Relaxed structures from a DFT study of the aqueous half-reaction [MoO3F(OH)(H2O)]²⁻ + e⁻ ⇌ [MoO2F(OH)3]³⁻

They can include metastable forms and fragments. Learned potentials proposed many of the starting structures.

A dissolved species (1 F, 3 H, 1 Mo and 5 O atoms, charge -3, doublet), relaxed in B3LYP-D4 in a continuum of water:
10
pbc="F F F"
Mo 0.427 -0.328 -0.272
F -0.347 -0.348 1.76
O 1.534 -1.669 0.236
O 1.822 1.052 0.44
O 0.673 0.095 -1.963
O -1.105 1.21 -0.198
O -1.047 -1.748 -0.681
H -1.915 -1.32 -0.664
H -1.416 1.165 0.717
H 1.375 1.89 0.626

A dissolved species (1 F, 1 H, 1 Mo and 4 O atoms, charge -3, doublet), relaxed in B3LYP-D4 in a continuum of water:
7
pbc="F F F"
Mo 0.305 0.028 -0.131
F 2.093 0.382 -1.207
O -1.387 -0.366 1.006
O -0.229 -1.049 -1.474
O 1.316 -0.778 1.219
O 0.094 1.815 0.003
H -2.192 -0.032 0.584

A dissolved species (1 F, 3 H, 1 Mo and 5 O atoms, charge -3, doublet), relaxed in B3LYP-D4 in a continuum of water:
10
pbc="F F F"
Mo 0.086 0.357 0.131
F 1.434 -1.135 0.846
O -1.248 1.161 -0.687
O -0.651 -1.539 -0.723
O 1.055 1.586 1.052
O 1.381 0.496 -1.49
O -1.004 -0.033 1.868
H -1.437 -1.356 -1.257
H 1.809 1.364 -1.534
H -1.424 -0.902 1.794

A dissolved species (1 F, 1 H, 1 Mo and 4 O atoms, charge -3, doublet), relaxed in B3LYP-D4 in a continuum of water:
7
pbc="F F F"
Mo -0.339 0.333 -0.197
F -0.581 -1.754 0.598
O 1.555 -0.125 0.333
O 0.23 2.022 -0.771
O -1.452 0.855 1.118
O -0.929 -0.305 -1.773
H 1.516 -1.026 0.692

A dissolved species (1 F, 3 H, 1 Mo and 5 O atoms, charge -3, doublet), relaxed in B3LYP-D4 in a continuum of water:
10
pbc="F F F"
Mo 0.127 0.414 -0.349
F 1.761 -0.911 -0.016
O -1.462 1.166 -0.277
O -0.64 -1.112 1.051
O 1.2 1.37 -1.46
O 0.891 1.491 1.264
O -0.356 -0.835 -1.949
H -1.559 -0.901 1.265
H -0.707 -1.671 -1.609
H 0.746 0.989 2.08

A dissolved species (1 F, 3 H, 1 Mo and 5 O atoms, charge -3, doublet), relaxed in B3LYP-D4 in a continuum of water:
10
pbc="F F F"
Mo 0.057 0.172 -0.691
F -1.785 -0.305 -1.553
O 0.905 -0.468 -2.141
O -0.34 1.899 -0.83
O 0.066 -1.838 0.073
O 1.86 0.515 0.245
O -0.922 0.259 1.299
H 1.749 0.413 1.201
H -1.194 1.17 1.476
H -0.396 -1.816 0.922

A dissolved species with 12 outer waters (1 F, 27 H, 1 Mo and 17 O atoms, charge -3, doublet), relaxed in B3LYP-D4 in a continuum of water:
46
pbc="F F F"
Mo 0.173 0.633 0.072
F -0.022 0.494 2.243
O 0.9 -1.066 0.19
O 2.011 1.41 0.478
O 0.126 1.121 -1.599
O -0.751 2.497 0.607
O -1.701 -0.255 0.048
H -2.403 0.414 0.074
H -1.02 2.536 1.538
H 1.978 2.375 0.602
O 1.156 4.319 0.483
H 0.386 3.671 0.497
H 1.266 4.553 -0.45
O -2.256 -2.558 1.316
H -2.135 -1.662 0.894
H -1.625 -3.098 0.794
O -0.218 -3.398 -0.458
H -0.776 -3.1 -1.203
H 0.217 -2.542 -0.169
O 4.261 0.035 0.016
H 3.47 0.631 0.135
H 4.048 -0.695 0.633
O -1.767 -1.713 -2.277
H -1.764 -1.169 -1.446
H -0.932 -1.475 -2.732
O 2.9 -1.795 1.761
H 2.114 -1.53 1.191
H 2.993 -2.749 1.623
O -2.232 1.262 -3.028
H -2.457 0.316 -3.007
H -1.356 1.284 -2.577
O -3.164 2.492 -0.6
H -2.268 2.548 -0.165
H -2.975 2.085 -1.47
O 2.659 -1.729 -1.722
H 3.395 -1.144 -1.462
H 1.982 -1.521 -1.019
O 0.695 -0.811 -3.487
H 1.46 -1.213 -3.014
H 0.512 -0.019 -2.935
O -0.591 -1.822 3.45
H -1.208 -2.186 2.775
H -0.316 -0.967 3.044
O -1.462 2.196 3.599
H -2.371 1.86 3.594
H -0.927 1.483 3.165
